Relaxed point defects in SrGeSe2 (P21/c)

Each is one defect in a periodic cell, named by the atoms that it adds and removes. Nearby atoms may have rearranged, and its site needn't be the most stable one. Unless it was free, the lattice is the bulk crystal's, which may come from another functional.

One Sr vacancy (Ge16Se32Sr15, charge -1, atomic moments summing to 0.6 μB), loosely relaxed in r2SCAN+rVV10:
63
Lattice="-0.9249 0 12.2609 11.6211 0 6.2539 -0.4624 11.8389 6.1305" pbc="T T T"
Se 5.184 1.832 3.94
Se 1.972 4.515 4.499
Se 0.087 7.837 5.281
Se 4.999 3.956 6.999
Se 7.704 1.437 7.641
Se 1.704 1.465 7.567
Ge 5.173 1.53 7.594
Ge 11.325 1.53 7.561
Sr 1.994 4.49 7.602
Sr 7.978 4.513 7.657
Se 3.202 7.397 7.803
Ge -0.288 7.49 7.792
Ge 5.721 7.486 7.873
Sr 2.934 10.569 7.87
Se -0.126 9.931 8.351
Se 4.771 1.947 10.099
Se 10.813 1.875 10.066
Sr 1.691 1.417 10.646
Se 1.417 4.508 10.631
Sr 7.754 1.395 10.73
Ge 4.981 4.387 10.671
Se 7.514 4.485 10.712
Ge 11.226 4.109 10.798
Sr 2.718 7.328 10.849
Sr 8.698 7.366 10.896
Ge -0.515 10.329 10.858
Se 2.972 10.363 10.888
Se 9.014 10.419 10.917
Ge 5.433 10.271 10.996
Se -0.352 7.859 11.416
Se 5.696 7.809 11.551
Se 4.562 4.001 13.162
Se 10.607 3.983 13.181
Se 1.224 1.489 13.669
Ge 10.884 1.493 13.741
Ge 4.743 1.551 13.729
Sr 1.5 4.493 13.74
Se 7.276 1.446 13.762
Sr 7.541 4.516 13.818
Se 2.747 7.37 13.948
Ge -0.746 7.484 13.9
Sr 2.463 10.509 13.863
Se 8.804 7.355 13.989
Ge 5.263 7.455 14.037
Sr 8.49 10.442 13.952
Se -0.582 9.928 14.502
Se 5.448 9.913 14.599
Se 10.312 1.969 16.222
Ge 4.411 4.233 16.753
Ge 10.525 4.407 16.836
Se 6.953 4.49 16.824
Sr 7.256 1.407 16.852
Sr 8.274 7.319 17.021
Sr 2.237 7.378 16.975
Ge -1.013 10.285 17.01
Se 2.505 10.424 17.019
Se 8.552 10.402 17.042
Ge 5.017 10.31 17.094
Se 5.231 7.869 17.649
Se 10.109 4.002 19.32
Se 8.344 7.351 20.13
Sr 8.045 10.445 20.08
Se 5.007 9.913 20.745

Se in place of one Sr atom (Ge16Se33Sr15, charge +3, atomic moments summing to 0.7 μB), relaxed in r2SCAN+rVV10:
64
Lattice="-0.9249 0 12.2609 11.6211 0 6.2539 -0.4624 11.8389 6.1305" pbc="T T T"
Ge 0.195 1.319 1.947
Se 2.007 4.397 4.532
Se 3.434 1.241 5.28
Se 0.041 7.806 5.282
Se 5.084 4.089 7.02
Se 1.729 1.33 7.425
Se 7.64 1.412 7.649
Ge 5.228 1.728 7.634
Sr 2.016 4.404 7.592
Sr 8.119 4.469 7.686
Ge -0.4 7.813 7.72
Sr 2.861 10.411 7.836
Se 3.11 7.356 7.897
Ge 5.657 7.473 7.969
Se -0.352 10.566 8.237
Se 5.844 9.95 8.513
Se 4.725 1.945 10.087
Se 10.872 1.891 10.279
Se 1.366 4.363 10.637
Sr 1.721 1.324 10.692
Ge 4.927 4.417 10.655
Ge 11.172 4.441 10.687
Se 7.428 4.497 10.685
Sr 7.737 1.428 10.763
Sr 8.65 7.338 10.823
Sr 2.616 7.158 10.887
Se 8.964 10.395 10.946
Ge -0.711 10.544 10.933
Ge 5.68 10.336 10.996
Se 3.08 10.694 10.998
Se -0.372 8 11.267
Se 5.566 7.915 11.548
Se 4.482 4.038 13.141
Se 10.628 4.04 13.156
Ge 10.85 1.519 13.33
Ge 4.774 1.58 13.562
Ge -0.782 7.495 13.745
Se 1.562 1.491 13.825
Se 7.262 1.484 13.804
Sr 1.316 4.535 13.76
Sr 7.508 4.546 13.77
Se 8.789 7.384 13.949
Sr 8.195 10.364 13.924
Se 2.673 7.287 13.966
Sr 2.316 10.302 13.997
Ge 5.185 7.505 14.052
Se -0.687 9.897 14.448
Se 5.276 9.941 14.669
Se 10.505 1.606 15.857
Se 4.56 1.916 16.15
Ge 10.543 3.96 16.667
Ge 4.571 4.423 16.751
Se 7.07 4.523 16.828
Ge -1.07 10.253 16.941
Sr 7.593 1.491 16.952
Sr 2.211 7.264 17.041
Sr 8.226 7.387 17.004
Se 8.42 10.434 17.035
Se 2.401 10.34 17.077
Ge 4.92 10.271 17.185
Se 5.177 7.828 17.742
Se 9.897 3.01 19.031
Se 8.339 7.3 20.061
Sr 7.929 10.409 20.084

Sr in place of one Se atom (Ge16Se31Sr17, charge +1, atomic moments summing to 0.5 μB), loosely relaxed in r2SCAN+rVV10:
64
Lattice="-0.9249 0 12.2609 11.6211 0 6.2539 -0.4624 11.8389 6.1305" pbc="T T T"
Sr 2.501 1.428 4.68
Se 1.959 4.436 4.651
Se 0.165 7.849 5.395
Se 5.066 4.054 6.939
Se 1.69 1.441 7.546
Ge 5.237 1.639 7.492
Sr 8.005 4.63 7.683
Se 7.836 1.458 7.8
Sr 2.029 4.478 7.761
Sr 2.877 10.402 7.838
Se 3.227 7.346 7.899
Ge -0.293 7.493 7.901
Ge 5.736 7.511 7.978
Se -0.194 9.942 8.442
Sr 10.708 1.607 9.049
Se 4.569 2.085 9.887
Sr 1.72 1.455 10.719
Se 7.525 4.35 10.733
Ge 5.001 4.47 10.677
Sr 7.247 1.262 10.85
Se 1.379 4.505 10.78
Sr 8.844 7.207 10.928
Sr 2.724 7.288 10.933
Se 9.031 10.345 10.875
Se 3.023 10.366 10.933
Ge -0.517 10.347 11.042
Ge 5.528 10.281 11.031
Ge 11.11 4.012 11.085
Se -0.382 7.881 11.396
Se 5.765 7.842 11.607
Ge 11.001 1.673 12.759
Se 4.529 3.974 13.123
Se 10.623 4.019 13.494
Ge 4.796 1.531 13.703
Se 1.028 1.339 13.79
Sr 1.445 4.479 13.838
Sr 7.522 4.518 13.834
Se 7.315 1.484 13.871
Ge -0.792 7.531 13.915
Sr 8.335 10.265 13.862
Sr 2.425 10.42 13.938
Se 2.727 7.338 14.01
Se 8.815 7.292 14.039
Ge 5.237 7.447 14.088
Se -0.622 10.048 14.217
Se 5.383 9.913 14.689
Se 4.414 1.963 16.164
Se 10.37 1.816 16.532
Ge 4.564 4.436 16.716
Ge -0.98 10.188 16.846
Se 7.069 4.521 16.861
Sr 7.341 1.414 16.97
Se 2.405 10.386 17.037
Se 8.595 10.605 16.972
Sr 2.249 7.279 17.054
Sr 8.255 7.403 17.056
Ge 10.452 4.301 17.16
Ge 4.905 10.29 17.155
Se 5.22 7.9 17.737
Ge 10.521 0.369 18.579
Se 10.084 4.156 19.605
Se 8.3 7.459 20.146
Sr 8.011 10.497 20.052
Se 4.979 9.954 20.797

Ge in place of one Sr atom (Ge17Se32Sr15, charge +2), loosely relaxed in r2SCAN+rVV10:
64
Lattice="-0.9249 0 12.2609 11.6211 0 6.2539 -0.4624 11.8389 6.1305" pbc="T T T"
Ge 2.681 1.437 4.292
Se 1.957 4.287 4.578
Se 0.057 7.769 5.206
Se 5.031 4.015 7.003
Ge 5.235 1.563 7.532
Se 1.705 1.447 7.609
Se 7.786 1.461 7.637
Sr 8.014 4.53 7.635
Ge 11.345 1.402 7.696
Sr 2 4.473 7.7
Ge -0.344 7.397 7.707
Se 3.197 7.344 7.822
Sr 2.934 10.395 7.75
Ge 5.726 7.463 7.885
Se -0.24 9.955 8.141
Se 4.793 1.953 10.028
Se 11.098 1.279 10.363
Ge 5.011 4.399 10.583
Sr 1.754 1.44 10.718
Sr 7.765 1.439 10.705
Se 7.541 4.507 10.671
Se 1.388 4.559 10.745
Ge 11.202 3.778 10.802
Sr 8.633 7.394 10.833
Se 2.935 10.575 10.806
Sr 2.73 7.369 10.856
Ge 5.458 10.408 10.908
Se 9.012 10.431 10.869
Se -0.21 8.349 11.483
Se 5.657 7.985 11.563
Se 4.567 4.011 13.069
Se 10.614 3.956 13.2
Ge 4.758 1.562 13.577
Se 7.263 1.449 13.753
Sr 1.576 4.506 13.813
Sr 7.525 4.5 13.764
Sr 8.247 10.351 13.793
Se 1.324 1.416 13.902
Ge 10.859 1.523 13.906
Se 8.779 7.307 13.95
Ge -0.777 7.668 13.915
Sr 2.386 10.46 13.867
Se 2.705 7.372 13.952
Ge 5.219 7.522 14.047
Se 5.332 9.964 14.632
Se -0.642 10.063 14.556
Se 4.289 1.987 16.118
Se 10.351 1.992 16.419
Ge 10.693 10.413 16.671
Sr 7.274 1.385 16.845
Ge 4.471 4.446 16.796
Se 6.979 4.457 16.8
Se 8.323 10.33 16.936
Sr 8.331 7.227 16.996
Sr 2.25 7.289 16.998
Se 2.454 10.386 16.999
Ge 10.511 4.385 17.119
Ge -1.034 10.27 17.066
Ge 4.962 10.293 17.127
Se 5.242 7.845 17.657
Se 10.184 3.913 19.629
Se 8.361 7.388 20.073
Sr 7.992 10.451 20.051
Se 4.979 9.927 20.711

Ge in place of one Sr atom (Ge17Se32Sr15, charge +1, atomic moments summing to 0.6 μB), loosely relaxed in r2SCAN+rVV10:
64
Lattice="-0.9249 0 12.2609 11.6211 0 6.2539 -0.4624 11.8389 6.1305" pbc="T T T"
Se 5.158 1.971 3.917
Ge 2.508 1.547 4.267
Se 1.967 4.334 4.51
Se 0.066 7.767 5.256
Se 5.031 4.004 7.039
Se 1.719 1.45 7.545
Ge 5.237 1.553 7.569
Sr 1.98 4.489 7.63
Se 7.783 1.456 7.664
Ge 11.302 1.484 7.687
Sr 8.021 4.524 7.665
Ge -0.331 7.431 7.764
Se 3.19 7.354 7.8
Sr 2.906 10.422 7.76
Ge 5.715 7.481 7.89
Se -0.176 9.917 8.282
Se 4.801 1.925 10.069
Se 11.023 1.641 10.245
Ge 5.001 4.376 10.616
Sr 1.729 1.41 10.671
Sr 7.793 1.408 10.749
Ge 11.105 4.072 10.721
Se 1.435 4.497 10.674
Se 7.533 4.484 10.702
Ge -0.663 10.304 10.717
Sr 2.67 7.373 10.827
Se 2.888 10.552 10.818
Sr 8.652 7.366 10.871
Ge 5.421 10.376 10.924
Se 9.015 10.409 10.913
Se -0.345 7.928 11.432
Se 5.629 7.943 11.524
Se 4.568 4.014 13.111
Se 10.608 3.954 13.176
Ge 4.726 1.57 13.641
Sr 1.541 4.549 13.75
Se 7.238 1.438 13.788
Ge 10.861 1.519 13.803
Sr 7.55 4.496 13.801
Se 1.301 1.459 13.855
Se 2.724 7.394 13.93
Ge -0.778 7.511 13.922
Sr 8.418 10.4 13.918
Sr 2.442 10.481 13.875
Se 8.772 7.331 13.974
Ge 5.245 7.513 14.012
Se -0.606 9.95 14.498
Se 5.412 9.955 14.61
Se 10.353 1.95 16.31
Ge 4.458 4.422 16.822
Se 6.971 4.448 16.827
Sr 7.273 1.373 16.871
Ge 10.541 4.377 16.951
Sr 2.233 7.307 16.965
Sr 8.26 7.281 17.014
Ge -1.014 10.242 17.013
Se 2.478 10.395 16.995
Se 8.479 10.373 17.031
Ge 4.996 10.304 17.107
Se 5.216 7.86 17.66
Se 10.17 3.959 19.458
Se 8.33 7.365 20.111
Sr 8.013 10.437 20.087
Se 4.962 9.942 20.712
